Relaxed crystal structures

YPt4Ga6 (P-6m2), relaxed in r2SCAN:
{"group": "P-6m2", "cell": {"a": 7.423, "c": 3.89}, "sites": [["Y", "1a", 0, 0, 0], ["Pt", "1c", "1/3", "2/3", 0], ["Pt", "3k", 0.8005, 0.1995, 0.5], ["Ga", "3j", 0.5309, 0.4691, 0], ["Ga", "3k", 0.1943, 0.8057, 0.5]]}

Tb3Ag3Ga8 (Immm), relaxed in r2SCAN:
{"group": "Immm", "cell": {"a": 4.284, "b": 9.491, "c": 12.932}, "sites": [["Tb", "2a", 0, 0, 0], ["Tb", "4i", 0, 0, 0.3012], ["Ag", "2d", 0.5, 0, 0.5], ["Ag", "4h", 0, 0.1974, 0.5], ["Ga", "8l", 0, 0.2806, 0.1432], ["Ga", "8l", 0, 0.369, 0.3407]]}

ScPtGa (Pnma), relaxed in r2SCAN:
{"group": "Pnma", "cell": {"a": 6.357, "b": 4.335, "c": 7.514}, "sites": [["Sc", "4c", 0.0094, 0.25, 0.2082], ["Pt", "4c", 0.2681, 0.25, 0.9081], ["Ga", "4c", 0.1874, 0.25, 0.5789]]}

TmNi3Ga2 (P6/mmm), relaxed in r2SCAN:
{"group": "P6/mmm", "cell": {"a": 8.779, "c": 3.876}, "sites": [["Tm", "1a", 0, 0, 0], ["Tm", "2d", "1/3", "2/3", 0.5], ["Ni", "3f", 0.5, 0, 0], ["Ni", "6l", 0.1791, 0.3582, 0], ["Ga", "6k", 0.3167, 0, 0.5]]}

TbTi2Ga4 (I4/mmm), relaxed in r2SCAN:
{"group": "I4/mmm", "cell": {"a": 6.684, "c": 5.547}, "sites": [["Tb", "2a", 0, 0, 0], ["Ti", "4d", 0, 0.5, 0.25], ["Ga", "8h", 0.3059, 0.3059, 0]]}

TbTi2Ga4 (I4/mmm), relaxed in PBEsol:
{"group": "I4/mmm", "cell": {"a": 6.686, "c": 5.381}, "sites": [["Tb", "2a", 0, 0, 0], ["Ti", "4d", 0, 0.5, 0.25], ["Ga", "8h", 0.3032, 0.3032, 0]]}

Tb3Ir3Ga8 (Immm), relaxed in r2SCAN:
{"group": "Immm", "cell": {"a": 4.176, "b": 9.774, "c": 12.304}, "sites": [["Tb", "2a", 0, 0, 0], ["Tb", "4i", 0, 0, 0.3299], ["Ir", "2d", 0.5, 0, 0.5], ["Ir", "4h", 0, 0.2218, 0.5], ["Ga", "8l", 0, 0.2844, 0.1227], ["Ga", "8l", 0, 0.37, 0.3301]]}

Ti6Ir7Ga16 (Fm-3m), relaxed in r2SCAN:
{"group": "Fm-3m", "cell": {"a": 12.125}, "sites": [["Ti", "24e", 0.3164, 0, 0], ["Ir", "4a", 0, 0, 0], ["Ir", "24d", 0, 0.25, 0.25], ["Ga", "32f", 0.1224, 0.1224, 0.1224], ["Ga", "32f", 0.3491, 0.3491, 0.3491]]}

Sc6Ir7Ga16 (Fm-3m), relaxed in r2SCAN:
{"group": "Fm-3m", "cell": {"a": 12.351}, "sites": [["Sc", "24e", 0.2793, 0, 0], ["Ir", "4a", 0, 0, 0], ["Ir", "24d", 0, 0.25, 0.25], ["Ga", "32f", 0.1244, 0.1244, 0.1244], ["Ga", "32f", 0.3464, 0.3464, 0.3464]]}

Y2Co3Ga9 (Cmcm), relaxed in r2SCAN:
{"group": "Cmcm", "cell": {"a": 12.597, "b": 7.3, "c": 9.38}, "sites": [["Y", "8g", 0.1648, 0.1674, 0.25], ["Co", "4a", 0, 0, 0], ["Co", "8e", 0.3291, 0, 0], ["Ga", "4c", 0, 0.877, 0.25], ["Ga", "8f", 0, 0.3355, 0.058], ["Ga", "8g", 0.106, 0.5587, 0.25], ["Ga", "16h", 0.166, 0.1679, 0.5699]]}

TbCoGa5 (P4/mmm), relaxed in r2SCAN:
{"group": "P4/mmm", "cell": {"a": 4.186, "c": 6.764}, "sites": [["Tb", "1a", 0, 0, 0], ["Co", "1b", 0, 0, 0.5], ["Ga", "1c", 0.5, 0.5, 0], ["Ga", "4i", 0, 0.5, 0.3124]]}

DyCdGa (P-62m), relaxed in r2SCAN:
{"group": "P-62m", "cell": {"a": 7.196, "c": 4.373}, "sites": [["Dy", "3f", 0.4241, 0, 0], ["Cd", "3g", 0.7511, 0, 0.5], ["Ga", "1a", 0, 0, 0], ["Ga", "2d", "1/3", "2/3", 0.5]]}

Sc2Ir3Ga9 (Cmcm), relaxed in r2SCAN:
{"group": "Cmcm", "cell": {"a": 12.836, "b": 7.41, "c": 9.334}, "sites": [["Sc", "8g", 0.1646, 0.1663, 0.25], ["Ir", "4a", 0, 0, 0], ["Ir", "8e", 0.3285, 0, 0], ["Ga", "4c", 0, 0.8735, 0.25], ["Ga", "8f", 0, 0.3306, 0.0737], ["Ga", "8g", 0.1052, 0.5571, 0.25], ["Ga", "16h", 0.1683, 0.1657, 0.5821]]}
